Relaxed structures: I-42m Cu2CdSnS4(001) on I-42m Ag2ZnSnS4(001)

1 cell of Cu2CdSnS4(001) on 1 of Ag2ZnSnS4(001), with [010] along [100]; the film is strained by −1.9% and −1.9% in the plane and +2.8% along its normal. The learned potential PET-MAD placed the film on the substrate, for up to three pairs of terminations. DFT then relaxed up to 6 Å on each side of the interface, with the rest of the substrate held and the rest of the film rigid, and the same atoms of each slab alone.

The interface (8 Ag, 5 Cd, 10 Cu, 36 S, 9 Sn and 4 Zn atoms), relaxed in r2SCAN+rVV10:
72
Lattice="5.4507 0 0 0 5.4507 0 0 0 64" pbc="T T F"
Ag 2.716 0.005 7.094
S 1.13 1.625 7.505
S 4.308 3.839 7.501
Zn 2.724 2.728 8.892
Sn 5.448 0.004 8.951
S 4.025 1.396 10.341
S 1.421 4.066 10.34
Ag 2.725 0 11.982
Ag 0 2.725 11.982
S 1.328 1.328 13.621
S 4.122 4.122 13.621
Zn 0 0 15.02
Sn 2.725 2.725 15.02
S 4.122 1.328 16.418
S 1.328 4.122 16.418
Ag 2.725 0 18.057
Ag 0 2.725 18.057
S 1.397 1.397 19.697
S 4.054 4.054 19.697
Sn 0 0 21.095
Zn 2.725 2.725 21.095
S 4.054 1.397 22.494
S 1.397 4.054 22.494
Ag 2.725 0 24.133
Ag 0 2.725 24.133
S 1.305 1.321 25.786
S 4.137 4.117 25.789
Sn 2.724 2.716 27.166
Zn 0 5.441 27.198
S 4.039 1.245 28.594
S 1.417 4.193 28.595
Ag 0.007 2.709 30.037
Cu 2.729 5.444 29.983
S 1.436 1.217 31.43
S 4.028 4.212 31.423
Sn 0.006 5.436 32.938
Cd 2.731 2.718 32.971
S 4.153 1.313 34.505
S 1.31 4.12 34.508
Cu 0.011 2.711 35.741
Cu 2.738 5.438 35.719
S 1.415 1.395 36.964
S 4.058 4.03 36.963
Sn 2.737 2.713 38.52
Cd 0.011 5.439 38.518
S 4.054 1.389 40.073
S 1.419 4.036 40.072
Cu 0.011 2.713 41.309
Cu 2.735 5.438 41.312
S 1.332 1.305 42.544
S 4.14 4.121 42.545
Cd 2.736 2.713 44.099
Sn 0.012 5.439 44.1
S 4.145 1.311 45.653
S 1.328 4.114 45.653
Cu 0.01 2.712 46.892
Cu 2.736 5.438 46.89
S 1.415 1.395 48.126
S 4.058 4.03 48.125
Sn 2.737 2.713 49.681
Cd 0.011 5.439 49.679
S 4.054 1.389 51.234
S 1.419 4.036 51.234
Cu 0.012 2.714 52.477
Cu 2.736 5.438 52.478
S 1.332 1.305 53.687
S 4.136 4.116 53.687
Sn 0.011 5.435 55.247
Cd 2.737 2.71 55.28
S 4.288 1.409 56.818
S 1.178 4 56.817
Cu 2.733 5.43 56.906

The strained slab of I-42m Cu2CdSnS4(001) alone (5 Cd, 10 Cu, 20 S and 5 Sn atoms), relaxed in r2SCAN+rVV10:
40
Lattice="5.4507 0 0 0 5.4507 0 0 0 40.32" pbc="T T F"
Cu 2.735 5.439 7.336
S 1.181 1.422 7.432
S 4.29 4.005 7.431
Cd 2.735 2.714 8.987
Sn 0.009 5.439 9.016
S 4.134 1.309 10.568
S 1.337 4.119 10.568
Cu 0.011 2.712 11.788
Cu 2.736 5.438 11.799
S 1.415 1.395 13.025
S 4.058 4.03 13.024
Sn 2.737 2.713 14.58
Cd 0.011 5.439 14.578
S 4.054 1.389 16.133
S 1.419 4.036 16.133
Cu 0.011 2.713 17.37
Cu 2.735 5.438 17.372
S 1.332 1.305 18.605
S 4.14 4.121 18.605
Cd 2.736 2.713 20.159
Sn 0.012 5.439 20.161
S 4.145 1.311 21.714
S 1.328 4.114 21.714
Cu 0.01 2.712 22.953
Cu 2.736 5.438 22.951
S 1.415 1.395 24.186
S 4.058 4.03 24.186
Sn 2.737 2.713 25.742
Cd 0.011 5.439 25.74
S 4.054 1.389 27.295
S 1.419 4.036 27.294
Cu 0.012 2.714 28.537
Cu 2.736 5.438 28.538
S 1.332 1.305 29.748
S 4.136 4.116 29.747
Cd 2.737 2.71 31.341
Sn 0.011 5.435 31.308
S 4.288 1.409 32.879
S 1.178 4 32.878
Cu 2.733 5.43 32.967
